Relaxed surfaces of SCa (P63/mmc)

Miller indices refer to the conventional cell with roughly a = 4.0 Å, c = 40.0 Å. A slab's termination, or an adsorbate's site, needn't be the most stable one. Unless it was free, the lattice is the bulk crystal's, which may come from another functional.

A (1 1 -2 24) slab (96 Ca and 96 S atoms), relaxed in r2SCAN with the first 96 atoms held:
192
Lattice="6.9543 0 0 0 62.5018 0 0 0 24.0611" pbc="T T F"
S 3.477 1.848 10.112
Ca 4.636 4.445 10.104
S 5.795 7.042 10.095
Ca 0 9.639 10.086
S 1.159 12.236 10.078
Ca 2.318 14.832 10.068
S 3.477 17.473 10.112
S 1.159 22.71 10.147
Ca 0 25.308 10.139
S 5.795 27.905 10.13
Ca 4.636 30.502 10.121
S 3.477 33.099 10.112
Ca 2.318 35.696 10.104
S 1.159 38.293 10.095
Ca 0 40.89 10.086
S 5.795 43.487 10.078
Ca 4.636 46.083 10.068
S 3.477 48.724 10.112
S 5.795 53.961 10.147
Ca 0 56.559 10.139
S 1.159 59.156 10.13
Ca 2.318 61.753 10.121
Ca 2.318 20.115 10.157
Ca 4.636 51.366 10.157
Ca 5.795 13.285 11.346
Ca 1.159 44.535 11.346
S 0 0.3 11.391
Ca 1.159 2.897 11.382
S 2.318 5.494 11.374
Ca 3.477 8.091 11.365
S 4.636 10.689 11.357
S 0 15.926 11.391
Ca 5.795 18.567 11.436
S 4.636 21.163 11.426
Ca 3.477 23.76 11.417
S 2.318 26.357 11.409
Ca 1.159 28.954 11.4
S 0 31.551 11.391
Ca 5.795 34.148 11.382
S 4.636 36.745 11.374
Ca 3.477 39.342 11.365
S 2.318 41.94 11.357
S 0 47.177 11.391
Ca 1.159 49.818 11.436
S 2.318 52.414 11.426
Ca 3.477 55.011 11.417
S 4.636 57.608 11.409
Ca 5.795 60.205 11.4
Ca 0 6.544 12.644
S 1.159 9.141 12.636
Ca 2.318 11.737 12.625
Ca 0 37.795 12.644
S 5.795 40.392 12.636
Ca 4.636 42.988 12.625
Ca 4.636 1.35 12.661
S 5.795 3.947 12.652
S 3.477 14.378 12.67
Ca 2.318 17.02 12.715
S 1.159 19.615 12.704
Ca 0 22.213 12.696
S 5.795 24.81 12.687
Ca 4.636 27.407 12.679
S 3.477 30.004 12.67
Ca 2.318 32.601 12.661
S 1.159 35.198 12.652
S 3.477 45.629 12.67
Ca 4.636 48.27 12.715
S 5.795 50.866 12.704
Ca 0 53.464 12.696
S 1.159 56.061 12.687
Ca 2.318 58.658 12.679
S 3.477 61.255 12.67
S 2.318 2.399 13.931
Ca 3.477 4.996 13.922
S 4.636 7.594 13.914
Ca 5.795 10.189 13.904
S 0 12.831 13.949
S 0 28.456 13.949
Ca 5.795 31.053 13.94
S 4.636 33.65 13.931
Ca 3.477 36.247 13.922
S 2.318 38.845 13.914
Ca 1.159 41.44 13.904
S 0 44.082 13.949
S 0 59.707 13.949
Ca 1.159 62.304 13.94
Ca 5.795 15.472 13.994
S 4.636 18.068 13.983
Ca 3.477 20.665 13.975
S 2.318 23.262 13.966
Ca 1.159 25.859 13.958
Ca 1.159 46.723 13.994
S 2.318 49.319 13.983
Ca 3.477 51.916 13.975
S 4.636 54.513 13.966
Ca 5.795 57.11 13.958
S 1.057 15.365 7.547
S 5.897 46.616 7.547
S 3.393 4.997 7.583
S 5.709 10.186 7.565
S 3.24 20.639 7.591
S 1.221 25.888 7.617
S 5.878 31.06 7.601
S 3.561 36.248 7.583
S 1.245 41.437 7.565
S 3.715 51.89 7.591
S 5.733 57.139 7.617
S 1.077 62.311 7.601
Ca 2.163 2.429 7.745
Ca 4.48 7.615 7.728
Ca 6.792 12.795 7.709
Ca 2.091 17.962 7.693
Ca 4.791 33.679 7.745
Ca 2.475 38.866 7.728
Ca 0.162 44.046 7.709
Ca 4.863 49.213 7.693
Ca 2.387 23.313 7.779
Ca 0.153 28.498 7.762
Ca 4.567 54.564 7.779
Ca 6.802 59.748 7.762
S 4.604 13.789 8.85
S 2.351 45.04 8.85
Ca 5.865 0.773 8.935
S 6.93 3.415 8.883
Ca 1.229 5.964 8.918
S 2.292 8.607 8.865
Ca 3.544 11.149 8.9
Ca 5.844 16.317 8.895
S 6.892 18.996 8.905
Ca 5.594 21.497 8.869
S 4.646 24.224 8.892
Ca 3.408 26.815 8.945
S 2.345 29.47 8.903
Ca 1.089 32.024 8.935
S 0.025 34.666 8.883
Ca 5.725 37.215 8.918
S 4.662 39.858 8.865
Ca 3.41 42.4 8.9
Ca 1.11 47.568 8.895
S 0.062 50.247 8.905
Ca 1.361 52.748 8.869
S 2.308 55.475 8.892
Ca 3.546 58.066 8.945
S 4.61 60.721 8.903
Ca 6.885 3.489 15.116
Ca 4.706 24.34 15.143
Ca 2.388 29.531 15.127
Ca 0.069 34.74 15.116
Ca 2.248 55.591 15.143
Ca 4.566 60.782 15.127
S 5.822 0.834 15.158
S 1.169 6.08 15.169
Ca 2.116 8.807 15.192
S 3.415 11.308 15.157
Ca 2.367 13.987 15.166
S 1.126 16.515 15.211
Ca 0.067 19.155 15.161
S 5.769 21.697 15.196
S 3.453 26.889 15.178
S 1.132 32.085 15.158
S 5.786 37.331 15.169
Ca 4.838 40.058 15.192
S 3.539 42.559 15.157
Ca 4.587 45.238 15.166
S 5.828 47.766 15.211
Ca 6.887 50.406 15.161
S 1.185 52.948 15.196
S 3.502 58.14 15.178
Ca 3.63 1.807 16.299
Ca 5.864 6.991 16.282
Ca 1.003 22.689 16.333
Ca 5.64 27.876 16.317
Ca 3.325 33.057 16.299
Ca 1.09 38.242 16.282
Ca 5.952 53.94 16.333
Ca 1.314 59.126 16.317
S 4.698 4.416 16.444
Ca 5.569 12.342 16.369
Ca 3.315 17.509 16.352
S 2.256 35.667 16.444
Ca 1.386 43.593 16.369
Ca 3.64 48.76 16.352
S 6.717 9.665 16.47
S 4.534 14.939 16.514
S 2.232 20.118 16.496
S 6.87 25.307 16.478
S 4.554 30.495 16.46
S 0.237 40.916 16.47
S 2.42 46.19 16.514
S 4.722 51.369 16.496
S 0.084 56.558 16.478
S 2.401 61.746 16.46

A (21-30) slab (96 Ca and 96 S atoms), relaxed in r2SCAN with the first 112 atoms held:
192
Lattice="10.6228 0 0 0 39.8135 0 0 0 29.4765" pbc="T T F"
Ca 1.518 1.648 11.891
S 1.518 6.591 11.891
S 1.518 13.316 11.891
Ca 1.518 18.259 11.891
S 1.518 23.202 11.891
Ca 1.518 28.143 11.891
Ca 1.518 31.577 11.891
S 1.518 36.518 11.891
S 3.794 3.295 12.329
Ca 3.794 8.236 12.329
Ca 3.794 11.67 12.329
S 3.794 16.612 12.329
Ca 3.794 21.554 12.329
S 3.794 26.498 12.329
S 3.794 33.223 12.329
Ca 3.794 38.166 12.329
S 6.07 0 12.767
Ca 6.07 4.943 12.767
S 6.07 9.953 12.767
Ca 6.07 14.964 12.767
S 6.07 19.907 12.767
Ca 6.07 24.849 12.767
S 6.07 29.86 12.767
Ca 6.07 34.871 12.767
Ca 8.346 1.648 13.205
S 8.346 6.591 13.205
S 8.346 13.316 13.205
Ca 8.346 18.259 13.205
S 8.346 23.202 13.205
Ca 8.346 28.143 13.205
Ca 8.346 31.577 13.205
S 8.346 36.518 13.205
S 0 3.295 13.643
Ca 0 8.236 13.643
Ca 0 11.67 13.643
S 0 16.612 13.643
Ca 0 21.554 13.643
S 0 26.498 13.643
S 0 33.223 13.643
Ca 0 38.166 13.643
S 2.276 0 14.081
Ca 2.276 4.943 14.081
S 2.276 9.953 14.081
Ca 2.276 14.964 14.081
S 2.276 19.907 14.081
Ca 2.276 24.849 14.081
S 2.276 29.86 14.081
Ca 2.276 34.871 14.081
Ca 4.553 1.648 14.519
S 4.553 6.591 14.519
S 4.553 13.316 14.519
Ca 4.553 18.259 14.519
S 4.553 23.202 14.519
Ca 4.553 28.143 14.519
Ca 4.553 31.577 14.519
S 4.553 36.518 14.519
S 6.829 3.295 14.957
Ca 6.829 8.236 14.957
Ca 6.829 11.67 14.957
S 6.829 16.612 14.957
Ca 6.829 21.554 14.957
S 6.829 26.498 14.957
S 6.829 33.223 14.957
Ca 6.829 38.166 14.957
S 9.105 0 15.395
Ca 9.105 4.943 15.395
S 9.105 9.953 15.395
Ca 9.105 14.964 15.395
S 9.105 19.907 15.395
Ca 9.105 24.849 15.395
S 9.105 29.86 15.395
Ca 9.105 34.871 15.395
Ca 0.759 1.648 15.833
S 0.759 6.591 15.833
S 0.759 13.316 15.833
Ca 0.759 18.259 15.833
S 0.759 23.202 15.833
Ca 0.759 28.143 15.833
Ca 0.759 31.577 15.833
S 0.759 36.518 15.833
S 3.035 3.295 16.272
Ca 3.035 8.236 16.272
Ca 3.035 11.67 16.272
S 3.035 16.612 16.272
Ca 3.035 21.554 16.272
S 3.035 26.498 16.272
S 3.035 33.223 16.272
Ca 3.035 38.166 16.272
S 5.311 0 16.71
Ca 5.311 4.943 16.71
S 5.311 9.953 16.71
Ca 5.311 14.964 16.71
S 5.311 19.907 16.71
Ca 5.311 24.849 16.71
S 5.311 29.86 16.71
Ca 5.311 34.871 16.71
Ca 7.588 1.648 17.148
S 7.588 6.591 17.148
S 7.588 13.316 17.148
Ca 7.588 18.259 17.148
S 7.588 23.202 17.148
Ca 7.588 28.143 17.148
Ca 7.588 31.577 17.148
S 7.588 36.518 17.148
S 9.864 3.295 17.586
Ca 9.864 8.236 17.586
Ca 9.864 11.67 17.586
S 9.864 16.612 17.586
Ca 9.864 21.554 17.586
S 9.864 26.498 17.586
S 9.864 33.223 17.586
Ca 9.864 38.166 17.586
S 0.379 29.86 7.692
Ca 2.366 28.025 8.22
Ca 2.366 31.696 8.22
S 4.592 26.356 8.419
S 4.592 33.364 8.419
Ca 6.777 24.717 9.009
S 7.113 29.86 8.981
Ca 6.777 35.004 9.009
S 9.074 23.077 9.27
Ca 9.281 28.229 9.306
Ca 9.281 31.491 9.306
S 9.074 36.643 9.27
S 0.817 26.472 9.738
S 0.817 33.249 9.738
Ca 0.682 21.439 9.904
Ca 0.682 38.281 9.904
S 3.18 29.86 10.149
S 2.973 0.089 10.175
S 2.973 19.818 10.175
Ca 3.132 24.915 10.219
Ca 3.132 34.805 10.219
Ca 5.467 28.14 10.433
Ca 5.467 31.58 10.433
S 5.322 23.176 10.631
S 5.322 36.544 10.631
Ca 5.225 1.717 10.768
Ca 5.225 18.19 10.768
S 7.525 3.385 11.046
S 7.525 16.522 11.046
S 7.67 26.472 10.962
S 7.67 33.248 10.962
Ca 7.645 21.626 11.089
Ca 7.645 38.094 11.089
Ca 9.887 24.803 11.345
Ca 9.887 34.917 11.345
S 9.848 0.025 11.493
S 9.848 19.882 11.493
Ca 9.756 5.001 11.642
Ca 9.756 14.906 11.642
S 9.929 29.86 11.552
Ca 1.626 24.908 17.835
Ca 1.626 34.812 17.835
S 1.453 9.953 17.925
S 1.534 19.932 17.983
S 1.534 39.788 17.983
Ca 1.495 4.897 18.132
Ca 1.495 15.01 18.132
Ca 3.737 1.719 18.387
Ca 3.737 18.188 18.387
S 3.856 23.292 18.43
S 3.856 36.429 18.43
S 3.711 6.565 18.515
S 3.711 13.342 18.515
Ca 6.157 21.623 18.708
Ca 6.157 38.097 18.708
S 6.059 3.27 18.846
S 6.059 16.637 18.846
Ca 5.915 8.234 19.043
Ca 5.915 11.673 19.043
Ca 8.25 5.008 19.257
S 8.202 9.953 19.327
Ca 8.25 14.899 19.257
S 8.408 19.996 19.301
S 8.408 39.724 19.301
Ca 0.077 1.532 19.573
Ca 0.077 18.374 19.573
S 10.565 6.565 19.738
S 10.565 13.342 19.738
S 2.307 3.17 20.206
Ca 2.1 8.322 20.171
Ca 2.1 11.584 20.171
S 2.307 16.736 20.206
Ca 4.605 4.81 20.468
S 4.269 9.953 20.496
Ca 4.605 15.097 20.468
S 6.789 6.45 21.057
S 6.789 13.457 21.057
Ca 9.015 8.118 21.256
Ca 9.015 11.789 21.256
S 0.38 9.953 21.784

A (10-18) slab (48 Ca and 48 S atoms), relaxed in r2SCAN with the first 28 atoms held:
96
Lattice="4.015 0 0 0 48.5685 0 0 0 25.5378" pbc="T T F"
S 0 37.993 11.331
Ca 2.008 44.035 11.31
S 0 25.906 11.369
Ca 2.008 31.95 11.35
Ca 0 23.23 12.327
S 2.008 29.272 12.307
Ca 0 35.315 12.287
S 2.008 41.359 12.268
S 0 8.352 13.244
Ca 2.008 10.367 13.237
S 0 12.381 13.231
Ca 2.008 14.396 13.224
S 0 16.411 13.218
Ca 2.008 18.423 13.211
S 0 20.495 13.244
S 0 32.637 13.244
Ca 2.008 38.68 13.224
S 0 44.779 13.244
S 0 0.294 13.27
Ca 2.008 2.309 13.264
S 0 4.324 13.257
Ca 2.008 6.338 13.25
Ca 2.008 26.594 13.264
Ca 2.008 46.85 13.277
S 2.008 23.915 14.22
Ca 0 29.959 14.201
S 2.008 36.002 14.181
Ca 0 42.044 14.161
S 0 4.28 7.545
S 0 8.291 7.518
S 0 12.285 7.511
S 0 16.256 7.501
S 0 20.196 7.503
S 0 36.438 7.537
Ca 2.008 2.223 7.645
Ca 2.008 6.284 7.613
Ca 2.008 10.305 7.607
Ca 2.008 14.311 7.6
Ca 2.008 18.31 7.601
Ca 2.008 22.277 7.597
S 0 0.302 7.682
S 0 24.126 7.681
Ca 2.008 42.448 7.732
Ca 2.008 30.238 7.788
S 2.008 27.905 8.599
S 2.008 40.133 8.558
Ca 0 46.4 8.622
Ca 0 34.204 8.689
S 0 31.379 9.124
Ca 2.008 37.357 9.078
S 0 43.654 9.062
Ca 2.008 25.15 9.289
Ca 0 16.368 10.32
Ca 0 20.411 10.326
Ca 0 4.363 10.381
S 2.008 6.338 10.414
Ca 0 8.341 10.368
S 2.008 10.332 10.406
Ca 0 12.347 10.353
S 2.008 14.331 10.41
S 2.008 18.316 10.426
Ca 0 28.409 10.403
S 2.008 34.55 10.444
Ca 0 40.494 10.406
S 2.008 46.814 10.411
Ca 0 0.461 10.481
S 2.008 2.364 10.464
S 2.008 22.364 10.48
Ca 2.008 21.432 15.104
S 0 27.357 15.093
S 0 39.477 15.059
Ca 2.008 33.52 15.159
Ca 0 4.309 16.03
Ca 0 8.29 16.016
Ca 0 12.233 15.993
Ca 0 16.103 15.954
Ca 0 0.308 16.058
S 2.008 2.308 16.131
S 2.008 6.308 16.125
S 2.008 10.288 16.118
S 2.008 14.226 16.109
S 2.008 42.874 16.089
Ca 0 44.862 16.088
S 2.008 46.885 16.126
S 2.008 30.521 16.419
Ca 0 36.785 16.433
S 2.008 18.064 16.483
Ca 0 24.531 16.48
Ca 2.008 40.089 16.819
Ca 2.008 27.699 16.852
S 0 21.766 16.961
S 0 33.992 16.974
Ca 0 19.396 17.645
Ca 0 31.654 17.765
S 2.008 37.788 17.934
S 2.008 25.474 18.016

A (11-20) slab (72 Ca and 72 S atoms), relaxed in r2SCAN with the first 48 atoms held:
144
Lattice="6.9543 0 0 0 39.8135 0 0 0 25.0576" pbc="T T F"
S 0 0 11.525
Ca 2.318 1.648 11.525
S 4.636 3.295 11.525
Ca 0 4.943 11.525
S 2.318 6.591 11.525
Ca 4.636 8.236 11.525
S 0 9.953 11.525
Ca 4.636 11.67 11.525
S 2.318 13.316 11.525
Ca 0 14.964 11.525
S 4.636 16.612 11.525
Ca 2.318 18.259 11.525
S 0 19.907 11.525
Ca 4.636 21.554 11.525
S 2.318 23.202 11.525
Ca 0 24.849 11.525
S 4.636 26.498 11.525
Ca 2.318 28.143 11.525
S 0 29.86 11.525
Ca 2.318 31.577 11.525
S 4.636 33.223 11.525
Ca 0 34.871 11.525
S 2.318 36.518 11.525
Ca 4.636 38.166 11.525
S 3.477 0 13.533
Ca 5.795 1.648 13.533
S 1.159 3.295 13.533
Ca 3.477 4.943 13.533
S 5.795 6.591 13.533
Ca 1.159 8.236 13.533
S 3.477 9.953 13.533
Ca 1.159 11.67 13.533
S 5.795 13.316 13.533
Ca 3.477 14.964 13.533
S 1.159 16.612 13.533
Ca 5.795 18.259 13.533
S 3.477 19.907 13.533
Ca 1.159 21.554 13.533
S 5.795 23.202 13.533
Ca 3.477 24.849 13.533
S 1.159 26.498 13.533
Ca 5.795 28.143 13.533
S 3.477 29.86 13.533
Ca 5.795 31.577 13.533
S 1.159 33.223 13.533
Ca 3.477 34.871 13.533
S 5.795 36.518 13.533
Ca 1.159 38.166 13.533
S 0 0 7.49
S 4.57 3.282 7.498
S 2.132 6.55 7.525
S 2.132 13.357 7.525
S 4.57 16.625 7.498
S 0 19.907 7.49
S 2.384 23.189 7.498
S 4.822 26.457 7.525
S 4.822 33.264 7.525
S 2.384 36.531 7.498
S 6.408 9.953 7.57
S 0.546 29.86 7.57
Ca 2.29 1.639 7.651
Ca 6.846 4.912 7.661
Ca 4.362 8.168 7.746
Ca 4.362 11.739 7.746
Ca 6.846 14.995 7.661
Ca 2.29 18.268 7.651
Ca 4.664 21.546 7.651
Ca 0.109 24.819 7.661
Ca 2.592 28.075 7.746
Ca 2.592 31.645 7.746
Ca 0.109 34.902 7.661
Ca 4.664 38.174 7.651
Ca 5.775 1.64 9.41
Ca 3.402 4.916 9.426
Ca 0.985 8.239 9.385
Ca 0.985 11.668 9.385
Ca 3.402 14.991 9.426
Ca 5.775 18.267 9.41
Ca 1.179 21.546 9.41
Ca 3.553 24.823 9.426
Ca 5.969 28.146 9.385
Ca 5.969 31.574 9.385
Ca 3.553 34.898 9.426
Ca 1.179 38.174 9.41
S 3.477 0 9.474
S 1.116 3.277 9.477
S 5.698 6.555 9.498
S 3.262 9.953 9.516
S 5.698 13.351 9.498
S 1.116 16.63 9.477
S 3.477 19.907 9.474
S 5.838 23.184 9.477
S 1.256 26.462 9.498
S 3.693 29.86 9.516
S 1.256 33.258 9.498
S 5.838 36.536 9.477
S 6.739 9.953 15.542
S 0.216 29.86 15.542
S 0 0 15.584
Ca 2.298 1.64 15.647
S 4.593 3.277 15.581
Ca 6.879 4.916 15.631
S 2.221 6.555 15.559
S 2.221 13.351 15.559
Ca 6.879 14.991 15.631
S 4.593 16.63 15.581
Ca 2.298 18.267 15.647
S 0 19.907 15.584
Ca 4.656 21.546 15.647
S 2.361 23.184 15.581
Ca 0.075 24.823 15.631
S 4.733 26.462 15.559
S 4.733 33.258 15.559
Ca 0.075 34.898 15.631
S 2.361 36.536 15.581
Ca 4.656 38.174 15.647
Ca 4.462 8.239 15.673
Ca 4.462 11.668 15.673
Ca 2.492 28.146 15.673
Ca 2.492 31.574 15.673
Ca 0.885 8.168 17.311
Ca 0.885 11.739 17.311
Ca 6.069 28.075 17.311
Ca 6.069 31.645 17.311
Ca 5.767 1.639 17.406
Ca 3.369 4.912 17.397
Ca 3.369 14.995 17.397
Ca 5.767 18.268 17.406
Ca 1.187 21.546 17.406
Ca 3.586 24.819 17.397
Ca 3.586 34.902 17.397
Ca 1.187 38.174 17.406
S 5.609 6.55 17.533
S 2.931 9.953 17.488
S 5.609 13.357 17.533
S 1.345 26.457 17.533
S 4.023 29.86 17.488
S 1.345 33.264 17.533
S 3.477 0 17.567
S 1.093 3.282 17.56
S 1.093 16.625 17.56
S 3.477 19.907 17.567
S 5.861 23.189 17.56
S 5.861 36.531 17.56
